Relaxed structures from a DFT study of HCl adsorbed on fluorinated monoclinic ZrO2(-111), with 18.0 F per nm²

They can include metastable forms and reference structures, such as a clean host or a free molecule. Learned potentials proposed many of the starting structures, and made any amorphous part.

A slab (ClF48HO48Zr36), relaxed in r2SCAN+rVV10 with the first 48 atoms held:
134
Lattice="11.9703 0 0 -4.9808 11.1149 0 0 0 28" pbc="T T F"
F 9.416 1.998 5.005
F 3.769 5.708 5.004
F -1.879 9.416 5
F 6.556 1.361 5.582
F 0.907 5.067 5.582
F 7.224 8.771 5.582
F 2.499 2.95 5.812
F 8.819 6.657 5.812
F 3.168 10.36 5.813
F -0.054 2.424 5.918
F 6.268 6.127 5.92
F 0.618 9.832 5.919
F 1.662 0.015 6.116
F 7.983 3.722 6.116
F 2.332 7.427 6.116
F 10.669 0.321 6.457
F 5.018 4.027 6.457
F -0.633 7.733 6.457
Zr 9.733 2.516 6.792
Zr 4.082 6.221 6.792
Zr -1.568 9.925 6.79
O 4.276 0.652 6.855
O -1.375 4.358 6.854
O 4.945 8.062 6.856
Zr 6.382 0.217 7.083
Zr 0.731 3.923 7.081
Zr 7.05 7.628 7.082
Zr 3.832 2.529 7.253
Zr -1.818 6.235 7.253
Zr 4.502 9.94 7.253
F 8.421 0.907 7.529
F 2.77 4.612 7.528
F -2.88 8.319 7.529
Zr 0.495 0.382 7.725
Zr 6.815 4.087 7.724
Zr 1.165 7.793 7.724
F 1.828 2.098 7.913
F 8.149 5.802 7.914
F 2.499 9.507 7.915
O 5.924 2.207 7.965
O 0.273 5.912 7.965
O 6.593 9.617 7.966
O -0.662 2.122 8.224
O 5.658 5.827 8.225
O 0.008 9.533 8.225
O 8.57 3.279 8.473
O 2.92 6.984 8.473
O -2.73 10.69 8.473
O 3.855 2.966 9.194
O -1.798 6.668 9.21
O 4.519 10.372 9.202
O 6.658 0.243 9.52
O 1.004 3.948 9.513
O 7.334 7.66 9.536
O 0.228 0.285 9.841
O 6.545 3.996 9.842
O 0.89 7.698 9.842
Zr 5.565 2.019 10.125
Zr -0.092 5.726 10.142
Zr 6.207 9.441 10.148
O 4.246 0.464 10.299
Zr -0.287 2.361 10.327
O -1.395 4.167 10.319
Zr 6.043 6.077 10.347
O 4.915 7.873 10.305
Zr 0.389 9.775 10.337
O 9.715 1.74 10.539
Zr 8.604 3.539 10.543
Zr 2.957 7.244 10.546
Zr -2.685 10.954 10.524
O 4.082 5.442 10.577
O -1.585 9.143 10.568
Zr 2.778 3.881 10.739
Zr 8.439 0.177 10.768
Zr -2.866 7.567 10.764
O 1.779 1.904 11.027
O 8.103 5.611 11.04
O 2.451 9.315 11.028
O 7.317 1.958 11.378
O 1.678 5.66 11.363
O -3.981 9.37 11.401
O 4.471 2.917 11.673
O -1.175 6.62 11.725
O 5.168 10.365 11.7
O -0.277 2.56 12.397
O 6.106 6.406 12.408
O 0.418 10.069 12.392
O 8.968 3.77 12.637
O 2.618 0.055 12.656
O 3.315 7.487 12.665
O 2.4 3.68 12.883
F 6.465 3.836 12.946
O -3.234 7.381 12.946
F 0.843 7.526 12.945
O 3.054 11.106 12.909
Zr 1.489 1.821 13.133
Zr 2.165 9.235 13.126
F 0.164 0.065 13.195
Zr 7.829 5.51 13.154
F -0.056 4.936 13.344
F 5.534 1.286 13.355
F 6.216 8.796 13.476
Zr 4.473 3.357 13.619
Zr -3.603 9.394 13.625
Zr -1.105 7.049 13.694
Zr 5.095 10.797 13.722
Zr 7.578 2.009 13.777
Zr 2 5.673 13.776
O 4.114 5.256 13.928
O -1.552 8.952 13.896
O 9.651 1.597 14.005
Zr -1.419 3.394 14.097
Zr 4.925 7.124 14.124
Zr -0.736 10.811 14.123
F 3.284 1.844 14.415
F -2.309 5.508 14.366
F 3.898 9.254 14.436
F 0.365 2.257 14.756
F 6.693 5.931 14.771
F 0.985 9.565 14.75
F 8.315 3.543 14.932
F 0.383 6.551 15.012
F 2.84 7.093 15.009
F -2.845 10.793 14.978
F 5.814 2.952 15.057
F 7.416 0.843 15.272
F 1.939 4.474 15.262
F 7.945 8.472 15.272
F 6.049 10.605 15.374
F 4.593 0.199 15.904
F -1.15 3.87 15.905
F 5.246 7.605 15.918
H -2.879 7.958 16.47
Cl -1.709 7.418 16.649

A slab (ClF48HO48Zr36), relaxed in r2SCAN+rVV10 with the first 48 atoms held:
134
Lattice="11.9703 0 0 -4.9808 11.1149 0 0 0 28" pbc="T T F"
F 9.416 1.998 5.005
F 3.769 5.708 5.004
F -1.879 9.416 5
F 6.556 1.361 5.582
F 0.907 5.067 5.582
F 7.224 8.771 5.582
F 2.499 2.95 5.812
F 8.819 6.657 5.812
F 3.168 10.36 5.813
F -0.054 2.424 5.918
F 6.268 6.127 5.92
F 0.618 9.832 5.919
F 1.662 0.015 6.116
F 7.983 3.722 6.116
F 2.332 7.427 6.116
F 10.669 0.321 6.457
F 5.018 4.027 6.457
F -0.633 7.733 6.457
Zr 9.733 2.516 6.792
Zr 4.082 6.221 6.792
Zr -1.568 9.925 6.79
O 4.276 0.652 6.855
O -1.375 4.358 6.854
O 4.945 8.062 6.856
Zr 6.382 0.217 7.083
Zr 0.731 3.923 7.081
Zr 7.05 7.628 7.082
Zr 3.832 2.529 7.253
Zr -1.818 6.235 7.253
Zr 4.502 9.94 7.253
F 8.421 0.907 7.529
F 2.77 4.612 7.528
F -2.88 8.319 7.529
Zr 0.495 0.382 7.725
Zr 6.815 4.087 7.724
Zr 1.165 7.793 7.724
F 1.828 2.098 7.913
F 8.149 5.802 7.914
F 2.499 9.507 7.915
O 5.924 2.207 7.965
O 0.273 5.912 7.965
O 6.593 9.617 7.966
O -0.662 2.122 8.224
O 5.658 5.827 8.225
O 0.008 9.533 8.225
O 8.57 3.279 8.473
O 2.92 6.984 8.473
O -2.73 10.69 8.473
O 3.852 2.962 9.197
O -1.797 6.673 9.195
O 4.523 10.374 9.211
O 6.665 0.246 9.529
O 1.003 3.944 9.508
O 7.322 7.657 9.516
O 0.221 0.288 9.842
O 6.545 3.989 9.84
O 0.894 7.701 9.839
Zr 5.553 2.021 10.129
Zr -0.091 5.724 10.123
Zr 6.222 9.434 10.144
O 4.251 0.463 10.307
Zr -0.284 2.363 10.336
O -1.403 4.167 10.301
Zr 6.035 6.069 10.332
O 4.921 7.872 10.319
Zr 0.39 9.776 10.34
Zr 8.611 3.543 10.535
Zr 2.954 7.242 10.543
Zr -2.693 10.951 10.544
O 9.721 1.736 10.567
O 4.069 5.44 10.554
O -1.574 9.149 10.567
Zr 2.771 3.884 10.747
Zr -2.876 7.589 10.742
Zr 8.433 0.168 10.774
O 1.779 1.909 11.03
O 8.098 5.613 11.024
O 2.456 9.313 11.037
O 7.326 1.955 11.39
O 1.665 5.661 11.362
O -3.974 9.371 11.37
O 4.476 2.94 11.677
O -1.174 6.63 11.675
O 5.142 10.336 11.73
O -0.246 2.651 12.398
O 6.058 6.312 12.399
O 0.433 10.054 12.402
O 2.659 0.086 12.662
O 8.968 3.786 12.654
O 3.317 7.46 12.652
F 0.174 0.124 12.947
O 2.397 3.702 12.897
O -3.244 7.391 12.885
O 3.067 11.093 12.935
F 6.494 3.806 12.971
F 0.837 7.515 12.962
Zr 1.509 1.829 13.137
Zr 7.825 5.532 13.135
Zr 2.182 9.219 13.142
F 5.541 1.31 13.358
F -0.101 4.989 13.358
F 6.252 8.661 13.351
Zr 4.48 3.374 13.634
Zr -1.161 7.061 13.623
Zr 7.613 1.996 13.706
Zr 5.196 10.771 13.696
Zr 1.947 5.692 13.79
Zr -3.669 9.382 13.781
O 9.702 1.55 13.93
O 4.043 5.256 14.022
O -1.556 8.952 13.962
Zr -1.413 3.392 14.097
Zr 4.91 7.09 14.095
Zr -0.729 10.807 14.109
F 3.282 1.88 14.431
F -2.357 5.563 14.423
F 3.997 9.225 14.376
F 0.322 2.15 14.75
F 6.67 5.894 14.752
F 1.032 9.6 14.762
F 8.406 3.42 14.968
F 2.73 7.179 14.972
F 6.69 10.281 15.014
F -2.818 10.828 14.994
F 5.775 3.017 15.09
F 0.182 6.651 15.065
F 7.314 0.911 15.266
F 1.771 4.526 15.279
F 8.208 8.184 15.263
F 4.601 0.218 15.889
F -1.088 3.881 15.89
F 5.241 7.608 15.882
H 8.451 0.467 16.633
Cl 4.667 11.104 16.737

A slab (ClF48HO48Zr36), relaxed in r2SCAN+rVV10 with the first 48 atoms held:
134
Lattice="11.9703 0 0 -4.9808 11.1149 0 0 0 28" pbc="T T F"
F 9.416 1.998 5.005
F 3.769 5.708 5.004
F -1.879 9.416 5
F 6.556 1.361 5.582
F 0.907 5.067 5.582
F 7.224 8.771 5.582
F 2.499 2.95 5.812
F 8.819 6.657 5.812
F 3.168 10.36 5.813
F -0.054 2.424 5.918
F 6.268 6.127 5.92
F 0.618 9.832 5.919
F 1.662 0.015 6.116
F 7.983 3.722 6.116
F 2.332 7.427 6.116
F 10.669 0.321 6.457
F 5.018 4.027 6.457
F -0.633 7.733 6.457
Zr 9.733 2.516 6.792
Zr 4.082 6.221 6.792
Zr -1.568 9.925 6.79
O 4.276 0.652 6.855
O -1.375 4.358 6.854
O 4.945 8.062 6.856
Zr 6.382 0.217 7.083
Zr 0.731 3.923 7.081
Zr 7.05 7.628 7.082
Zr 3.832 2.529 7.253
Zr -1.818 6.235 7.253
Zr 4.502 9.94 7.253
F 8.421 0.907 7.529
F 2.77 4.612 7.528
F -2.88 8.319 7.529
Zr 0.495 0.382 7.725
Zr 6.815 4.087 7.724
Zr 1.165 7.793 7.724
F 1.828 2.098 7.913
F 8.149 5.802 7.914
F 2.499 9.507 7.915
O 5.924 2.207 7.965
O 0.273 5.912 7.965
O 6.593 9.617 7.966
O -0.662 2.122 8.224
O 5.658 5.827 8.225
O 0.008 9.533 8.225
O 8.57 3.279 8.473
O 2.92 6.984 8.473
O -2.73 10.69 8.473
O 3.852 2.963 9.196
O -1.799 6.673 9.196
O 4.522 10.374 9.209
O 6.662 0.242 9.524
O 1.003 3.943 9.506
O 7.322 7.656 9.517
O 0.223 0.289 9.842
O 6.545 3.991 9.839
O 0.894 7.702 9.839
Zr 5.557 2.02 10.128
Zr -0.093 5.723 10.122
Zr 6.222 9.434 10.141
O 4.251 0.463 10.307
Zr -0.284 2.363 10.335
O -1.401 4.166 10.3
Zr 6.036 6.068 10.334
O 4.921 7.873 10.325
Zr 0.389 9.775 10.338
Zr 8.608 3.542 10.54
Zr 2.954 7.239 10.542
Zr -2.692 10.952 10.543
O 9.721 1.736 10.566
O 4.071 5.439 10.556
O -1.576 9.148 10.566
Zr 2.77 3.883 10.744
Zr -2.878 7.588 10.746
Zr 8.428 0.175 10.771
O 1.779 1.91 11.031
O 8.095 5.613 11.031
O 2.458 9.312 11.039
O 7.324 1.956 11.381
O 1.664 5.659 11.356
O -3.974 9.371 11.37
O 4.476 2.939 11.675
O -1.173 6.632 11.676
O 5.145 10.348 11.72
O -0.25 2.64 12.401
O 6.06 6.314 12.405
O 0.428 10.048 12.4
O 2.659 0.085 12.662
O 8.99 3.796 12.65
O 3.312 7.444 12.656
O 2.401 3.703 12.898
O -3.244 7.391 12.891
O 3.071 11.098 12.933
F 0.174 0.122 12.955
F 6.5 3.806 12.966
F 0.842 7.514 12.96
Zr 1.511 1.828 13.139
Zr 7.832 5.524 13.145
Zr 2.179 9.221 13.136
F 6.253 8.667 13.341
F 5.54 1.298 13.354
F -0.092 4.989 13.36
Zr 4.487 3.37 13.626
Zr -1.155 7.064 13.622
Zr 5.184 10.778 13.679
Zr 7.597 1.986 13.766
Zr 1.955 5.693 13.793
Zr -3.677 9.384 13.778
O 9.701 1.548 13.995
O 4.056 5.25 14.029
O -1.566 8.951 13.973
Zr -1.412 3.391 14.096
Zr 4.915 7.088 14.087
Zr -0.733 10.803 14.109
F 4.003 9.209 14.339
F 3.289 1.881 14.43
F -2.349 5.576 14.431
F 0.337 2.166 14.754
F 6.667 5.898 14.76
F 1.029 9.597 14.756
F 8.39 3.466 14.957
F 2.758 7.165 14.987
F 6.652 10.293 15.021
F -2.84 10.839 14.988
F 5.805 2.988 15.074
F 0.196 6.656 15.061
F 7.342 0.89 15.285
F 1.784 4.531 15.286
F 8.182 8.203 15.272
F 4.587 0.209 15.891
F -1.091 3.888 15.888
F 5.277 7.673 15.868
Cl 4.428 10.796 16.823
H 5.199 9.776 16.979
